Relaxed structures from a DFT study of SnF4 adsorbed on bare Cu(111)

They can include metastable forms and reference structures, such as a clean host or a free molecule. Learned potentials proposed many of the starting structures, and made any amorphous part.

A slab (64 Cu, 4 F and 1 Sn atoms), relaxed in rev-vdW-DF2 with the first 32 atoms held:
69
Lattice="10.204 0 0 -5.102 8.8369 0 0 0 27.3591" pbc="T T F"
Cu 0 1.473 5.066
Cu 2.551 1.473 5.066
Cu 5.102 1.473 5.066
Cu 7.653 1.473 5.066
Cu -1.276 3.682 5.066
Cu 1.276 3.682 5.066
Cu 3.826 3.682 5.066
Cu 6.378 3.682 5.066
Cu -2.551 5.891 5.066
Cu 0 5.891 5.066
Cu 2.551 5.891 5.066
Cu 5.102 5.891 5.066
Cu -3.826 8.1 5.066
Cu -1.276 8.1 5.066
Cu 1.276 8.1 5.066
Cu 3.826 8.1 5.066
Cu 1.276 0.737 7.15
Cu 3.826 0.737 7.15
Cu 6.378 0.737 7.15
Cu 8.928 0.737 7.15
Cu 0 2.946 7.15
Cu 2.551 2.946 7.15
Cu 5.102 2.946 7.15
Cu 7.653 2.946 7.15
Cu -1.276 5.155 7.15
Cu 1.276 5.155 7.15
Cu 3.826 5.155 7.15
Cu 6.378 5.155 7.15
Cu -2.551 7.364 7.15
Cu 0 7.364 7.15
Cu 2.552 7.364 7.15
Cu 5.102 7.364 7.15
Cu -0.002 0.001 9.239
Cu 2.52 0.001 9.245
Cu 5.073 0.011 9.208
Cu 7.631 0.012 9.198
Cu 1.247 2.224 9.204
Cu 3.802 2.216 9.208
Cu 6.357 2.221 9.204
Cu 8.907 2.223 9.198
Cu 2.525 4.434 9.206
Cu 5.083 4.437 9.208
Cu 7.629 4.439 9.209
Cu -0.029 4.459 9.238
Cu 1.226 6.633 9.238
Cu 3.8 6.645 9.204
Cu 6.361 6.654 9.246
Cu -1.304 6.644 9.273
Cu 2.513 1.533 11.245
Cu 5.09 1.521 11.25
Cu -1.299 3.658 11.242
Cu 6.33 3.669 11.249
Cu 5.031 5.895 11.246
Cu 1.285 8.133 11.242
Cu -0.036 1.502 11.258
Cu 7.63 1.487 11.258
Cu 1.257 3.691 11.261
Cu 3.794 3.701 11.265
Cu -2.604 5.857 11.263
Cu 2.534 5.902 11.261
Cu 3.784 8.117 11.259
Cu -1.272 8.163 11.261
Cu -0.003 5.893 11.379
Cu -3.876 8.13 11.371
F -2.871 5.457 13.223
F -1.039 8.6 13.219
F -3.637 8.01 13.347
F -0.27 6.047 13.35
Sn -1.955 7.029 14.374

A slab (64 Cu, 4 F and 1 Sn atoms), relaxed in vdW-DF2 with the first 32 atoms held:
69
Lattice="10.6168 0 0 -5.3084 9.1944 0 0 0 28.4661" pbc="T T F"
Cu 0 1.533 5.271
Cu 2.655 1.533 5.271
Cu 5.308 1.533 5.271
Cu 7.963 1.533 5.271
Cu -1.327 3.831 5.271
Cu 1.327 3.831 5.271
Cu 3.981 3.831 5.271
Cu 6.636 3.831 5.271
Cu -2.655 6.13 5.271
Cu 0 6.13 5.271
Cu 2.655 6.13 5.271
Cu 5.308 6.13 5.271
Cu -3.981 8.428 5.271
Cu -1.327 8.428 5.271
Cu 1.327 8.428 5.271
Cu 3.981 8.428 5.271
Cu 1.327 0.766 7.439
Cu 3.981 0.766 7.439
Cu 6.636 0.766 7.439
Cu 9.289 0.766 7.439
Cu 0 3.065 7.439
Cu 2.655 3.065 7.439
Cu 5.308 3.065 7.439
Cu 7.963 3.065 7.439
Cu -1.327 5.363 7.439
Cu 1.327 5.363 7.439
Cu 3.981 5.363 7.439
Cu 6.636 5.363 7.439
Cu -2.655 7.662 7.439
Cu 0 7.662 7.439
Cu 2.655 7.662 7.439
Cu 5.308 7.662 7.439
Cu 5.292 0.003 9.575
Cu 7.959 0.004 9.559
Cu 1.308 2.308 9.567
Cu 3.968 2.298 9.574
Cu 6.633 2.301 9.562
Cu 9.284 2.302 9.56
Cu -0.018 4.642 9.621
Cu 2.638 4.607 9.574
Cu 5.302 4.61 9.573
Cu 7.953 4.612 9.576
Cu -3.98 6.92 9.633
Cu 1.281 6.891 9.62
Cu 3.966 6.908 9.567
Cu -5.287 9.183 9.622
Cu -2.675 9.183 9.63
Cu -1.345 6.907 9.671
Cu 7.962 1.535 11.718
Cu -0.019 1.555 11.72
Cu 2.628 1.606 11.693
Cu 5.325 1.588 11.694
Cu -1.327 3.775 11.69
Cu 1.33 3.829 11.723
Cu 3.964 3.842 11.729
Cu 6.596 3.792 11.694
Cu -2.707 6.05 11.704
Cu 2.66 6.13 11.722
Cu 5.235 6.116 11.694
Cu 3.954 8.434 11.72
Cu -1.285 8.516 11.699
Cu 1.377 8.459 11.688
Cu 0.035 6.112 11.869
Cu -4.031 8.457 11.863
F -2.896 5.707 13.721
F -1.097 8.893 13.713
F -0.248 6.313 13.879
F -3.743 8.288 13.874
Sn -1.996 7.302 14.921

The free adsorbate (4 F and 1 Sn atoms), relaxed in rev-vdW-DF2:
5
pbc="F F F"
Sn 0 0 0
F 1.513 -0.943 -0.665
F 0.436 1.842 0.193
F -0.499 -0.714 1.691
F -1.449 -0.184 -1.219

The free adsorbate (4 F and 1 Sn atoms), relaxed in vdW-DF2:
5
pbc="F F F"
Sn 0.001 -0.001 0
F 1.536 -0.958 -0.676
F 0.442 1.87 0.196
F -0.507 -0.724 1.718
F -1.471 -0.187 -1.237
